Relaxed surfaces of CuTeNb6 (Pm-3)

Miller indices refer to the conventional cell with roughly a = 5.2 Å. A slab's termination, or an adsorbate's site, needn't be the most stable one. Unless it was free, the lattice is the bulk crystal's, which may come from another functional.

A (100) slab (3 Cu, 18 Nb and 3 Te atoms), relaxed in r2SCAN with the first 8 atoms held:
24
Lattice="5.1951 0 0 0 5.1951 0 0 0 29.0517" pbc="T T F"
Nb 1.284 0 12.585
Nb 3.911 0 12.585
Te 2.598 2.598 12.585
Nb 0 2.598 13.899
Cu 0 0 15.183
Nb 2.598 1.284 15.183
Nb 2.598 3.911 15.183
Nb 0 2.598 16.467
Te 2.598 2.598 7.196
Nb 1.159 0 7.696
Nb 4.036 0 7.696
Nb 0 2.598 8.46
Nb 2.598 1.278 9.984
Nb 2.598 3.917 9.984
Cu 0 0 10.1
Nb 0 2.598 11.233
Nb 1.277 0 17.786
Nb 3.918 0 17.786
Te 2.598 2.598 17.756
Nb 0 2.598 19.178
Cu 0 0 20.392
Nb 2.598 1.346 20.36
Nb 2.598 3.849 20.36
Nb 0 2.598 21.589

A (100) slab (6 Cu, 36 Nb and 6 Te atoms), relaxed in r2SCAN:
48
Lattice="5.1951 0 0 0 10.3902 0 0 0 30.3652" pbc="T T F"
Te 2.598 2.65 7.306
Nb 1.187 0.007 7.715
Nb 4.008 0.007 7.715
Nb 0 2.39 8.544
Nb 0 7.969 8.666
Nb 2.598 9.04 9.917
Nb 2.598 1.29 9.986
Nb 2.598 3.91 10.01
Cu 0 5.189 10.058
Nb 2.598 6.474 10.064
Cu 0 0.003 10.157
Nb 0 2.619 11.181
Nb 0 7.788 11.182
Nb 1.273 0.014 12.619
Nb 3.922 0.014 12.619
Te 2.598 2.603 12.587
Nb 1.28 5.198 12.572
Nb 3.915 5.198 12.572
Te 2.598 7.809 12.595
Nb 0 2.58 13.892
Nb 0 7.788 13.9
Nb 2.598 1.283 15.182
Nb 2.598 3.909 15.178
Cu 0 5.189 15.152
Nb 2.598 6.478 15.184
Nb 2.598 9.104 15.187
Cu 0 10.384 15.213
Nb 0 2.593 16.465
Nb 0 7.776 16.474
Nb 1.273 5.209 17.746
Nb 3.922 5.209 17.746
Nb 1.28 0.002 17.794
Nb 3.915 0.002 17.794
Te 2.598 2.614 17.77
Te 2.598 7.798 17.778
Nb 0 2.593 19.183
Nb 0 7.814 19.185
Cu 0 5.198 20.208
Nb 2.598 1.279 20.301
Cu 0 10.384 20.307
Nb 2.598 3.845 20.449
Nb 2.598 6.485 20.379
Nb 2.598 9.105 20.355
Nb 0 2.774 21.699
Nb 0 7.585 21.821
Nb 1.187 5.202 22.65
Nb 4.008 5.202 22.65
Te 2.598 7.845 23.059

A (111) slab (8 Cu, 48 Nb and 8 Te atoms), relaxed in r2SCAN:
64
Lattice="7.347 0 0 0 12.7253 0 0 0 26.7775" pbc="T T F"
Cu 0.003 0 7.863
Nb 3.013 0.66 8.292
Nb 5.295 2.267 8.321
Nb 2.738 3.381 8.317
Nb 1.557 8.67 8.318
Nb 6.403 9.813 8.322
Nb 6.698 7.024 8.35
Te 0.01 4.244 8.804
Te 3.664 10.604 8.827
Nb 5.449 0.134 9.675
Nb 1.065 1.566 9.685
Nb 4.481 4.667 9.666
Nb 1.804 6.509 9.672
Nb 4.736 7.915 9.664
Nb 0.833 11.021 9.681
Cu 3.673 2.117 10.562
Cu 0 8.489 10.569
Nb 6.401 2.64 11.118
Nb 1.869 4.24 11.12
Nb 6.423 5.862 11.105
Nb 2.746 8.986 11.124
Nb 5.533 10.594 11.126
Nb 2.747 12.219 11.141
Te 7.343 0.001 11.922
Te 3.677 6.361 11.925
Nb 4.588 0.471 12.636
Nb 1.787 2.156 12.633
Nb 4.639 3.736 12.627
Nb 0.916 6.839 12.629
Nb 5.465 8.508 12.631
Nb 0.972 10.099 12.641
Cu 7.345 4.248 13.386
Cu 3.675 10.598 13.392
Nb 6.432 1.65 14.142
Nb 2.702 4.747 14.137
Nb 5.555 6.338 14.146
Nb 2.758 8.007 14.149
Nb 1.887 12.69 14.145
Nb 6.382 11.111 14.151
Te 3.678 2.119 14.856
Te 7.343 8.485 14.853
Nb 0.927 2.628 15.637
Nb 5.487 4.252 15.652
Nb 0.927 5.86 15.654
Nb 4.597 8.985 15.672
Nb 1.804 10.606 15.657
Nb 4.62 12.206 15.659
Cu 0 0.004 16.216
Cu 3.673 6.357 16.208
Nb 2.608 0.555 17.092
Nb 5.571 1.986 17.102
Nb 2.84 3.825 17.097
Nb 6.285 6.931 17.113
Nb 1.869 8.337 17.106
Nb 6.539 10.179 17.112
Te 0.01 4.242 17.95
Te 3.664 10.602 17.974
Nb 4.323 7.822 18.427
Nb 0.661 1.461 18.486
Nb 4.617 5.033 18.456
Nb 2.117 6.176 18.459
Nb 0.936 11.465 18.461
Nb 5.726 12.579 18.456
Cu 3.671 2.121 18.914

A (110) slab (3 Cu, 18 Nb and 3 Te atoms), relaxed in r2SCAN with the first 8 atoms held:
24
Lattice="5.1951 0 0 0 7.347 0 0 0 24.8925" pbc="T T F"
Te 2.598 0 11.063
Cu 0 3.673 11.063
Nb 2.598 4.581 11.971
Nb 0 6.418 11.992
Nb 1.284 1.837 12.9
Nb 3.911 1.837 12.9
Nb 0 4.602 13.808
Nb 2.598 6.439 13.829
Te 2.598 3.658 7.298
Cu 0 0.108 7.852
Nb 2.598 0.908 8.348
Nb 0 3.018 8.317
Nb 1.27 5.459 9.304
Nb 3.926 5.459 9.304
Nb 2.598 2.733 10.113
Nb 0 1.067 10.157
Cu 0 0.036 14.66
Te 2.598 3.65 14.677
Nb 2.598 0.929 15.786
Nb 0 2.663 15.826
Nb 1.255 5.528 16.418
Nb 3.94 5.528 16.418
Nb 0 0.605 17.298
Nb 2.598 2.849 17.341

A (211) slab (5 Cu, 30 Nb and 5 Te atoms), relaxed in r2SCAN:
40
Lattice="7.347 0 0 0 8.9981 0 0 0 24.336" pbc="T T F"
Te 3.725 1.39 7.718
Nb 0.966 2.438 7.718
Nb 6.251 6.686 7.699
Nb 5.72 3.532 7.975
Nb 1.799 8.028 8.064
Cu 3.632 5.95 8.199
Nb 6.607 0.839 8.511
Nb 0.829 5.248 8.563
Nb 2.708 3.756 9.497
Nb 4.619 8.261 9.499
Nb 1.812 0.733 9.987
Nb 5.56 5.177 9.993
Cu 0.008 3.003 10.172
Te 7.316 7.491 10.168
Nb 4.615 2.236 10.514
Nb 2.745 6.797 10.597
Nb 6.376 0.756 11.592
Nb 0.917 5.22 11.652
Nb 1.901 2.231 12.1
Cu 3.673 0 12.168
Te 3.673 4.499 12.168
Nb 5.446 6.767 12.236
Nb 6.43 3.778 12.684
Nb 0.971 8.242 12.744
Nb 4.602 2.201 13.739
Nb 2.732 6.762 13.822
Te 0.031 1.507 14.168
Cu 7.339 5.996 14.164
Nb 1.787 3.821 14.343
Nb 5.535 8.265 14.349
Nb 2.728 0.737 14.837
Nb 4.639 5.242 14.839
Nb 6.518 3.75 15.773
Nb 0.74 8.159 15.825
Cu 3.715 3.048 16.137
Nb 5.548 0.97 16.272
Nb 1.627 5.466 16.361
Nb 1.096 2.312 16.637
Nb 6.381 6.56 16.618
Te 3.622 7.608 16.618

A (221) slab (12 Cu, 72 Nb and 12 Te atoms), relaxed in r2SCAN:
96
Lattice="11.6166 0 0 -4.6466 13.9399 0 0 0 25.1702" pbc="T T F"
Te 1.26 0.416 7.28
Nb 8.156 5.927 7.699
Nb 5.746 12.891 7.672
Nb 8.134 0.496 8.081
Nb 5.855 7.482 8.087
Nb 5.654 4.769 8.336
Nb -2.713 11.637 8.433
Nb 3.246 11.693 8.368
Nb -0.326 4.657 8.469
Cu 2.428 4.67 8.675
Cu 0.07 11.614 8.678
Nb 10.354 1.513 8.752
Nb 8.061 8.49 8.803
Te 5.804 1.942 9.036
Te 3.465 8.863 9.023
Nb 8.204 3.841 9.12
Nb 5.854 10.786 9.112
Nb 3.397 0.418 9.159
Nb 0.997 7.345 9.175
Nb 1.183 2.268 9.636
Nb -1.171 9.258 9.666
Nb -1.693 6.191 9.92
Nb -4.056 13.162 9.947
Nb 4.224 6.151 9.964
Nb 1.873 13.13 9.963
Cu 7.052 6.212 10.186
Cu 4.714 13.18 10.173
Nb 3.478 2.999 10.494
Nb 1.135 9.928 10.468
Nb 8.184 1.733 10.816
Nb 5.87 8.693 10.819
Nb -1.243 12.325 10.83
Te -1.121 3.494 10.922
Nb 1.11 5.366 10.851
Te -3.467 10.469 10.92
Nb 3.504 10.86 11.244
Nb 5.838 3.906 11.266
Nb 5.206 0.763 11.743
Nb 11.096 0.786 11.701
Nb 2.874 7.741 11.737
Nb 8.776 7.749 11.702
Cu 2.315 0.774 11.765
Cu -0.009 7.742 11.791
Nb 8.133 4.587 12.139
Nb 5.799 11.562 12.131
Nb 1.218 3.268 12.6
Te 3.492 5.043 12.596
Nb 5.762 6.802 12.582
Nb -1.115 10.236 12.588
Te 1.154 11.994 12.574
Nb 3.429 13.769 12.571
Nb -1.152 5.475 13.04
Nb -3.487 12.451 13.031
Nb 4.087 2.335 13.427
Cu 6.978 2.323 13.406
Nb 1.773 9.297 13.433
Cu 4.656 9.296 13.379
Nb 9.814 2.312 13.47
Nb 7.488 9.289 13.469
Nb 1.143 6.177 13.926
Nb -1.192 13.131 13.904
Te 8.114 6.569 14.25
Te 5.767 13.544 14.248
Nb 5.89 4.713 14.34
Nb 3.537 11.672 14.319
Nb 1.109 1.365 14.354
Nb -1.223 8.345 14.351
Nb 5.816 0.098 14.677
Nb 3.511 7.11 14.702
Cu -0.067 3.858 14.997
Cu -2.405 10.826 14.984
Nb 2.774 3.907 15.207
Nb 8.702 3.876 15.223
Nb 0.422 10.887 15.207
Nb 6.34 10.847 15.251
Nb 8.11 0.83 15.534
Nb 5.818 7.78 15.504
Nb 5.897 2.68 16.012
Nb 3.649 9.693 15.995
Te 3.489 1.156 16.135
Nb -1.207 6.251 16.058
Te 1.182 8.175 16.147
Nb -3.557 13.196 16.05
Nb 10.555 1.585 16.418
Nb 8.202 8.548 16.367
Cu 4.576 5.424 16.492
Cu 2.219 12.367 16.495
Nb 7.36 5.401 16.737
Nb 4.972 12.38 16.701
Nb 1.401 5.345 16.802
Nb -1.008 12.269 16.834
Nb 1.159 2.602 17.089
Nb -1.209 9.556 17.083
Nb -1.099 4.146 17.498
Nb -3.509 11.11 17.471
Te 8.033 2.682 17.89

A (201) slab (10 Cu, 60 Nb and 10 Te atoms), relaxed in r2SCAN:
80
Lattice="5.1951 0 0 0 23.2331 0 0 0 26.3966" pbc="T T F"
Te 2.598 1.165 7.28
Nb 2.598 8.157 8.157
Nb 2.598 19.737 8.168
Nb 0 0.808 8.525
Nb 0 12.347 8.638
Nb 1.205 3.381 8.717
Nb 3.99 3.381 8.717
Nb 0 6.627 8.672
Cu 0 9.376 8.685
Nb 1.188 14.945 8.739
Nb 4.007 14.945 8.739
Nb 0 18.224 8.654
Cu 0 20.977 8.662
Nb 2.598 10.364 9.244
Nb 2.598 22.024 9.158
Te 2.598 17.35 9.646
Te 2.598 5.805 9.656
Nb 2.598 12.784 10.176
Nb 2.598 1.144 10.274
Nb 0 5.228 10.821
Nb 0 16.806 10.822
Nb 0 22.717 10.831
Nb 1.287 8.147 10.903
Nb 3.908 8.147 10.903
Nb 0 11.127 10.866
Nb 1.285 19.727 10.866
Nb 3.91 19.727 10.866
Cu 0 2.313 10.951
Cu 0 13.917 11.001
Nb 2.598 3.453 11.413
Nb 2.598 15.075 11.481
Te 2.598 22.029 12.027
Te 2.598 10.477 12.087
Nb 2.598 5.842 12.584
Nb 2.598 17.472 12.58
Nb 1.275 1.129 13.157
Nb 3.92 1.129 13.157
Nb 0 4.118 13.175
Cu 0 6.97 13.198
Nb 0 9.822 13.221
Nb 1.275 12.811 13.239
Nb 3.92 12.811 13.239
Nb 0 15.747 13.191
Cu 0 18.586 13.198
Nb 0 21.426 13.205
Nb 2.598 8.098 13.813
Nb 2.598 19.701 13.817
Te 2.598 3.463 14.309
Te 2.598 15.144 14.369
Nb 2.598 22.098 14.916
Nb 2.598 10.487 14.984
Cu 0 0.023 15.396
Cu 0 11.627 15.445
Nb 0 2.813 15.53
Nb 1.287 5.793 15.494
Nb 3.908 5.793 15.494
Nb 1.285 17.446 15.531
Nb 3.91 17.446 15.531
Nb 0 8.712 15.576
Nb 0 14.456 15.565
Nb 0 20.367 15.575
Nb 2.598 12.796 16.123
Nb 2.598 1.156 16.22
Te 2.598 8.135 16.74
Te 2.598 19.823 16.75
Nb 2.598 3.576 17.153
Nb 2.598 15.149 17.239
Cu 0 4.564 17.711
Nb 0 7.313 17.724
Nb 1.205 10.559 17.68
Nb 3.99 10.559 17.68
Cu 0 16.196 17.735
Nb 0 18.949 17.742
Nb 1.188 22.228 17.658
Nb 4.007 22.228 17.658
Nb 0 1.593 17.759
Nb 0 13.132 17.871
Nb 2.598 5.783 18.24
Nb 2.598 17.436 18.229
Te 2.598 12.775 19.117

A (210) slab (5 Cu, 30 Nb and 5 Te atoms), relaxed in r2SCAN with the first 16 atoms held:
40
Lattice="5.1951 0 0 0 11.6166 0 0 0 25.8223" pbc="T T F"
Cu 0 2.323 10.888
Nb 0 6.983 11.462
Nb 1.284 0 12.05
Nb 3.911 0 12.05
Nb 2.598 2.898 12.037
Te 2.598 5.808 12.05
Nb 2.598 8.719 12.063
Nb 0 4.633 12.637
Cu 0 9.293 13.211
Nb 0 2.336 13.786
Te 2.598 1.162 14.373
Nb 2.598 4.072 14.386
Nb 1.284 6.97 14.373
Nb 3.911 6.97 14.373
Nb 2.598 9.867 14.36
Nb 0 11.603 14.961
Te 2.598 3.399 7.147
Nb 2.598 0.414 7.507
Nb 2.598 6.305 7.536
Nb 1.351 9.188 7.599
Nb 3.844 9.188 7.599
Nb 0 2.575 8.152
Cu 0 6.996 8.635
Nb 0 0.094 9.037
Nb 2.598 1.734 9.669
Nb 1.27 4.655 9.66
Nb 3.925 4.655 9.66
Nb 2.598 7.541 9.668
Te 2.598 10.487 9.816
Nb 0 9.302 10.329
Cu 0 4.644 15.4
Nb 0 9.208 16.019
Nb 1.275 2.399 16.592
Nb 3.92 2.399 16.592
Nb 2.598 11.083 16.619
Nb 2.598 5.194 16.811
Te 2.598 8.136 16.879
Nb 0 6.651 17.174
Cu 0 0.089 17.49
Nb 0 4.459 18.034

A (312) slab (8 Cu, 48 Nb and 8 Te atoms), relaxed in r2SCAN with the first 24 atoms held:
64
Lattice="8.9981 0 0 -2.9994 11.2227 0 0 0 25.5444" pbc="T T F"
Nb 2.241 6.611 11.204
Nb 3.758 9.408 11.212
Nb 0.758 2.013 11.555
Cu 0 4.81 11.563
Te 4.499 4.81 11.563
Nb -0.758 7.606 11.571
Nb 5.24 0.212 11.914
Nb 6.757 3.008 11.922
Nb 3.758 2.193 12.601
Nb -0.758 10.619 12.593
Nb 6.757 6.021 12.944
Nb 8.24 0.392 12.96
Te 1.5 8.818 12.952
Cu 5.999 8.818 12.952
Nb 2.241 4.22 13.303
Nb 3.758 7.016 13.311
Nb -0.758 3.405 13.981
Nb 0.758 6.201 13.989
Te 1.5 1.603 14.34
Cu 5.999 1.603 14.34
Nb 5.24 4.4 14.348
Nb 3.758 10.029 14.332
Nb -0.758 8.228 14.691
Nb 0.758 11.025 14.699
Te 1.492 4.026 7.313
Nb 6.6 1.467 7.642
Nb 4.998 7.187 7.745
Nb 3.527 1.995 7.807
Cu 5.848 4.103 7.771
Nb -0.548 10.7 8.011
Nb 0.85 1.292 8.539
Nb 5.122 9.842 8.464
Te -1.425 7.99 8.682
Nb 3.737 5.333 8.825
Nb 2.27 10.875 8.82
Cu 2.897 8.039 8.968
Nb -0.714 3.398 9.2
Nb 0.687 6.085 9.15
Nb 5.168 2.525 9.789
Nb 6.815 5.413 9.881
Te 7.499 0.809 10.239
Nb 2.242 3.611 10.156
Nb 0.768 9.301 10.175
Cu 3.008 0.82 10.284
Nb 5.259 7.41 10.523
Nb -2.242 10.223 10.496
Nb 5.235 7.422 15.413
Nb -2.307 10.244 15.427
Cu 3.011 5.592 15.548
Nb 2.221 8.364 15.72
Nb 3.713 2.788 15.786
Te -1.477 5.59 15.77
Nb 8.104 1.115 16.02
Nb 0.901 3.796 16.156
Nb 6.59 2.942 16.579
Nb 5.359 0.339 16.705
Nb 2.349 0.9 16.928
Cu 0.081 9.499 16.904
Nb 0.897 6.527 17.034
Nb -2.121 8.013 17.208
Te 4.507 9.764 17.328
Nb 5.109 5.201 17.373
Nb 3.514 7.045 17.787
Nb 2.662 4.338 17.928

A (321) slab (8 Cu, 48 Nb and 8 Te atoms), relaxed in r2SCAN:
64
Lattice="8.9981 0 0 2.9994 11.2227 0 0 0 25.1855" pbc="T T F"
Te 1.29 3.214 7.463
Nb 3.634 1.47 7.554
Nb 7.963 10.086 7.737
Nb 1.188 0.328 8.036
Nb 2.455 5.856 7.982
Cu 5.891 3.222 8.059
Nb 8.055 5 8.202
Nb 6.68 7.964 8.289
Nb 3.644 8.388 8.709
Nb 5.228 5.886 8.897
Te 10.557 10.387 8.93
Nb 9.824 7.464 9.106
Nb 8.303 1.994 9.15
Cu 5.997 10.398 9.338
Nb 5.19 0.98 9.444
Nb 3.701 3.846 9.457
Nb 9.726 4.62 10.105
Nb 2.159 1.822 10.184
Nb 6.846 3.606 10.509
Nb 8.27 9.202 10.517
Cu 2.985 6.392 10.594
Te 7.498 6.437 10.581
Nb 5.178 8.203 10.823
Nb 3.716 11.075 10.854
Nb 6.756 0.608 11.548
Nb 11.237 8.998 11.505
Te 4.503 2.415 11.901
Cu 8.964 2.423 11.907
Nb 5.218 5.232 11.913
Nb 6.799 10.825 11.941
Nb 2.226 4.167 12.205
Nb 9.767 7.051 12.224
Nb 8.229 4.973 12.961
Nb 6.772 7.858 12.98
Nb 2.199 1.199 13.244
Nb 3.78 6.792 13.273
Te 4.495 9.609 13.284
Cu 9.033 9.601 13.279
Nb 8.241 0.194 13.637
Nb 6.759 3.026 13.68
Nb 5.282 0.949 14.331
Nb 3.82 3.822 14.363
Te 1.5 5.587 14.605
Cu 6.013 5.632 14.591
Nb 9.726 2.823 14.668
Nb 11.151 8.418 14.676
Nb 6.84 10.203 15.001
Nb 8.27 7.405 15.081
Nb 5.297 8.178 15.729
Nb 3.808 11.045 15.741
Cu 3.001 1.627 15.848
Nb 9.693 10.03 16.035
Nb 8.172 4.56 16.08
Te 7.44 1.637 16.256
Nb 3.77 6.138 16.289
Nb 5.355 3.637 16.476
Nb 2.318 4.061 16.897
Nb 9.941 7.024 16.984
Nb 4.811 0.473 17.149
Cu 3.107 8.802 17.126
Nb 6.543 6.168 17.203
Nb 1.035 1.938 17.448
Nb 5.364 10.554 17.631
Te 7.708 8.81 17.722

A (312) slab (16 Cu, 96 Nb and 16 Te atoms), relaxed in r2SCAN:
128
Lattice="11.6166 0 0 4.6466 17.3861 0 0 0 26.5739" pbc="T T F"
Nb 10.417 15.497 7.631
Nb 8.068 17.057 7.778
Nb 5.613 0.728 8.159
Te 1.06 1.345 8.221
Te 3.508 9.938 8.333
Nb 3.409 3.236 8.36
Nb 7.94 14.389 8.537
Nb 13.587 14.33 8.639
Nb 11.372 5.636 8.671
Cu 2.461 5.717 8.711
Nb 5.389 5.651 8.684
Cu 4.749 14.335 8.804
Nb 14.966 17.175 8.824
Nb 12.683 8.43 8.853
Nb 8.156 1.577 8.999
Nb 10.521 10.159 9.039
Nb 10.534 13.659 9.379
Nb 10.333 2.575 9.556
Nb 8.194 4.978 9.555
Nb 12.66 11.25 9.569
Te 8.126 11.731 9.706
Te 5.868 3.152 9.792
Nb 6.473 16.115 9.792
Nb 12.214 16.125 9.763
Nb 4.162 7.44 9.881
Nb 9.962 7.408 9.873
Cu 6.993 7.496 9.997
Cu 9.344 16.197 10.028
Nb 3.5 1.435 10.118
Nb 1.156 3.565 10.147
Nb 5.696 10.243 10.157
Nb 3.466 12.218 10.242
Nb 15.029 15.462 10.778
Nb 3.5 4.464 10.924
Nb 12.764 6.765 10.866
Nb 5.795 13.105 10.94
Nb 0.563 0.629 11.169
Nb 6.437 0.633 11.153
Nb 2.916 9.311 11.191
Nb 8.788 9.253 11.194
Cu 9.293 0.621 11.291
Te 10.512 4.971 11.287
Cu 11.65 9.295 11.328
Te 12.782 13.679 11.265
Nb 8.172 3.277 11.533
Nb 10.484 11.92 11.504
Nb 8.145 14.134 11.496
Nb 5.834 5.486 11.587
Nb 5.787 8.652 12.227
Nb 8.06 17.283 12.232
Nb 8.156 6.336 12.253
Nb 10.428 15.012 12.258
Nb 11.08 2.473 12.539
Cu 2.298 2.496 12.598
Nb 5.198 2.522 12.574
Te 3.521 6.827 12.635
Cu 4.634 11.184 12.636
Nb 7.53 11.19 12.591
Nb 13.402 11.191 12.565
Te 5.808 15.516 12.576
Nb 12.766 16.019 12.943
Nb 12.827 5.098 12.996
Nb 10.494 7.313 12.972
Nb 15.141 13.791 12.97
Nb 8.083 1.732 13.578
Nb 12.79 8.197 13.631
Nb 10.415 10.426 13.604
Nb 15.062 16.903 13.602
Te 5.772 0.003 13.939
Cu 9.306 13.032 13.938
Nb 4.095 4.309 14
Cu 6.995 4.334 13.975
Nb 9.829 4.357 14.035
Te 8.132 8.7 13.998
Nb 6.41 13.026 13.983
Nb 12.154 13.026 14.009
Nb 1.137 0.494 14.321
Nb 5.88 6.933 14.342
Nb 3.512 9.204 14.316
Nb 8.153 15.564 14.346
Nb 3.459 1.344 14.987
Nb 1.121 3.553 15.041
Nb 5.795 10.082 15.078
Nb 3.455 12.296 15.07
Cu 13.907 14.922 15.246
Te 10.398 1.859 15.287
Cu 11.616 6.21 15.283
Te 12.774 10.537 15.309
Nb 2.857 6.197 15.421
Nb 8.73 6.201 15.405
Nb 11.024 14.905 15.383
Nb 5.152 14.963 15.38
Nb 8.144 11.111 15.634
Nb 8.146 0.065 15.708
Nb 5.793 2.366 15.65
Nb 10.527 8.755 15.796
Nb 10.473 11.998 16.332
Nb 8.137 3.266 16.427
Nb 8.244 13.974 16.417
Nb 5.793 5.396 16.456
Cu 4.596 8.019 16.546
Cu 6.947 16.72 16.577
Nb 9.778 16.777 16.693
Nb 15.595 16.808 16.701
Te 3.425 3.678 16.782
Nb 7.467 8.101 16.782
Nb 13.343 8.091 16.811
Te 5.814 12.485 16.867
Nb 1.099 1.853 17.019
Nb 10.577 4.255 17.018
Nb 12.897 12.967 17.005
Nb 3.406 10.558 17.195
Nb 15.036 14.057 17.535
Nb 12.754 5.253 17.575
Nb 12.874 15.786 17.721
Nb 10.591 7.041 17.75
Cu 9.19 9.881 17.77
Cu 6.832 1.113 17.863
Nb 3.904 1.179 17.89
Nb 9.538 1.195 17.903
Nb 11.969 9.886 17.935
Nb 6 9.827 18.037
Nb 5.884 3.594 18.214
Te 10.432 14.278 18.24
Te 8.234 5.486 18.353
Nb 3.681 6.102 18.415
Nb 5.871 7.16 18.796
Nb 3.523 8.72 18.943
